Relaxed structures: Fm-3m YN(100) on I-42m Zr3GeO8(001)

2 cells of YN(100) on 1 of Zr3GeO8(001), with [010] along [100]; the film is strained by +2.5% and +2.5% in the plane and −0.9% along its normal. The learned potential PET-MAD placed the film on the substrate, for up to three pairs of terminations. DFT then relaxed up to 6 Å on each side of the interface, with the rest of the substrate held and the rest of the film rigid, and the same atoms of each slab alone.

The interface (4 Ge, 20 N, 32 O, 20 Y and 12 Zr atoms), relaxed in r2SCAN+rVV10:
88
Lattice="5.0088 0 0 0 5.0088 0 0 0 57.6" pbc="T T F"
O 1.334 1.342 6.953
O 3.663 3.671 6.952
Ge 2.499 2.505 7.658
Zr 5.003 0.002 7.889
O 3.58 1.425 8.62
O 1.418 3.585 8.621
O 0.961 0.966 9.555
O 4.038 4.044 9.554
Zr 2.501 0.003 10.445
Zr 5.007 2.507 10.444
O 3.478 1.532 11.375
O 1.53 3.48 11.374
O 1.069 1.069 12.137
O 3.94 3.94 12.137
Ge 0 0 13.074
Zr 2.504 2.504 13.074
O 3.94 1.069 14.011
O 1.069 3.94 14.011
O 1.519 1.519 14.736
O 3.49 3.49 14.736
Zr 2.504 0 15.688
Zr 0 2.504 15.688
O 4.023 0.986 16.639
O 0.986 4.023 16.639
O 1.435 1.435 17.364
O 3.573 3.573 17.364
Zr 0 0 18.301
Ge 2.504 2.504 18.301
O 3.573 1.435 19.238
O 1.435 3.573 19.238
O 0.986 0.986 19.963
O 4.023 4.023 19.963
Zr 2.504 0 20.915
Zr 0 2.504 20.915
O 3.474 1.537 21.839
O 1.506 3.5 21.876
O 1.08 1.075 22.61
O 3.927 3.943 22.614
Ge 0.001 0.004 23.526
Zr 2.503 2.507 23.541
O 3.93 1.115 24.38
O 1.046 3.944 24.487
O 1.537 1.504 25.258
O 3.487 3.486 25.261
Zr 4.997 2.491 26.14
Zr 2.495 5.006 26.18
O 4.289 0.713 26.826
O 1.421 3.556 27.035
Y 4.792 0.195 28.903
N 2.212 0.385 28.879
Y 2.273 2.717 28.934
N 4.601 2.789 28.908
Y 2.246 0.244 31.282
N 4.726 0.269 31.291
Y 4.747 2.743 31.281
N 2.197 2.792 31.289
N 2.224 0.262 33.696
Y 4.729 0.262 33.696
Y 2.224 2.767 33.696
N 4.729 2.767 33.696
Y 2.224 0.262 36.117
N 4.729 0.262 36.117
N 2.224 2.767 36.117
Y 4.729 2.767 36.117
N 2.224 0.262 38.539
Y 4.729 0.262 38.539
Y 2.224 2.767 38.539
N 4.729 2.767 38.539
Y 2.224 0.262 40.96
N 4.729 0.262 40.96
N 2.224 2.767 40.96
Y 4.729 2.767 40.96
N 2.224 0.262 43.382
Y 4.729 0.262 43.382
Y 2.224 2.767 43.382
N 4.729 2.767 43.382
Y 2.224 0.262 45.803
N 4.729 0.262 45.803
N 2.224 2.767 45.803
Y 4.729 2.767 45.803
N 2.22 0.261 48.247
Y 4.732 0.262 48.231
Y 2.228 2.766 48.231
N 4.724 2.766 48.247
N 4.725 0.259 50.548
N 2.22 2.763 50.548
Y 2.225 0.258 50.574
Y 4.729 2.762 50.574

The strained slab of Fm-3m YN(100) alone (20 N and 20 Y atoms), relaxed in r2SCAN+rVV10:
40
Lattice="5.0088 0 0 0 5.0088 0 0 0 35.84" pbc="T T F"
N 2.208 0.284 7.138
Y 4.723 0.274 7.101
Y 2.218 2.779 7.101
N 4.713 2.789 7.138
Y 2.216 0.276 9.447
N 4.72 0.279 9.428
N 2.215 2.783 9.428
Y 4.721 2.781 9.447
N 2.216 0.279 11.866
Y 4.72 0.279 11.866
Y 2.216 2.783 11.866
N 4.72 2.783 11.866
Y 2.216 0.279 14.288
N 4.72 0.279 14.288
N 2.216 2.783 14.288
Y 4.72 2.783 14.288
N 2.216 0.279 16.709
Y 4.72 0.279 16.709
Y 2.216 2.783 16.709
N 4.72 2.783 16.709
Y 2.216 0.279 19.131
N 4.72 0.279 19.131
N 2.216 2.783 19.131
Y 4.72 2.783 19.131
N 2.216 0.279 21.552
Y 4.72 0.279 21.552
Y 2.216 2.783 21.552
N 4.72 2.783 21.552
Y 2.216 0.279 23.974
N 4.72 0.279 23.974
N 2.216 2.783 23.974
Y 4.72 2.783 23.974
N 2.211 0.278 26.418
Y 4.724 0.278 26.401
Y 2.219 2.782 26.401
N 4.716 2.782 26.418
Y 2.216 0.274 28.745
N 4.716 0.275 28.719
N 2.212 2.779 28.719
Y 4.721 2.779 28.745

The interface (4 Ge, 20 N, 32 O, 20 Y and 12 Zr atoms), relaxed in r2SCAN+rVV10:
88
Lattice="5.0088 0 0 0 5.0088 0 0 0 57.6" pbc="T T F"
O 1.163 1.177 7.03
O 3.839 3.853 7.031
Zr 2.498 0.009 7.987
Zr 5.004 2.514 7.988
O 3.505 1.508 8.88
O 1.502 3.511 8.878
O 1.074 1.077 9.706
O 3.936 3.934 9.705
Ge 0 0 10.616
Zr 2.503 2.506 10.592
O 3.93 1.078 11.528
O 1.079 3.932 11.529
O 1.519 1.519 12.271
O 3.49 3.49 12.271
Zr 2.504 0 13.223
Zr 0 2.504 13.223
O 4.023 0.986 14.175
O 0.986 4.023 14.175
O 1.435 1.435 14.9
O 3.573 3.573 14.9
Zr 0 0 15.837
Ge 2.504 2.504 15.837
O 3.573 1.435 16.774
O 1.435 3.573 16.774
O 0.986 0.986 17.499
O 4.023 4.023 17.499
Zr 2.504 0 18.45
Zr 0 2.504 18.45
O 3.49 1.519 19.402
O 1.519 3.49 19.402
O 1.069 1.069 20.127
O 3.94 3.94 20.127
Ge 0 0 21.064
Zr 2.504 2.504 21.064
O 3.928 1.067 21.973
O 1.083 3.942 21.974
O 1.511 1.555 22.787
O 3.477 3.493 22.768
Zr 0.025 2.56 23.705
Zr 2.473 4.988 23.674
O 3.824 1.188 24.55
O 0.766 4.271 24.511
O 3.291 3.845 25.634
O 1.143 1.769 25.696
Zr 4.739 0.227 26.205
Ge 2.244 2.766 26.733
O 3.573 1.622 27.101
O 1.145 4.136 27.103
Y 2.234 0.225 28.846
Y 4.715 2.738 28.843
N 4.582 0.087 28.943
N 2.113 2.636 28.87
N 2.164 0.187 31.217
Y 4.692 0.194 31.222
Y 2.185 2.697 31.229
N 4.678 2.677 31.211
Y 2.175 0.182 33.636
N 4.679 0.182 33.636
N 2.175 2.687 33.636
Y 4.679 2.687 33.636
N 2.175 0.182 36.058
Y 4.679 0.182 36.058
Y 2.175 2.687 36.058
N 4.679 2.687 36.058
Y 2.175 0.182 38.479
N 4.679 0.182 38.479
N 2.175 2.687 38.479
Y 4.679 2.687 38.479
N 2.175 0.182 40.9
Y 4.679 0.182 40.9
Y 2.175 2.687 40.9
N 4.679 2.687 40.9
Y 2.175 0.182 43.322
N 4.679 0.182 43.322
N 2.175 2.687 43.322
Y 4.679 2.687 43.322
N 2.175 0.182 45.743
Y 4.679 0.182 45.743
Y 2.175 2.687 45.743
N 4.679 2.687 45.743
Y 2.178 0.182 48.171
N 4.675 0.181 48.187
N 2.17 2.686 48.187
Y 4.683 2.686 48.171
N 2.171 0.178 50.489
Y 4.679 0.178 50.514
Y 2.175 2.682 50.514
N 4.675 2.683 50.489
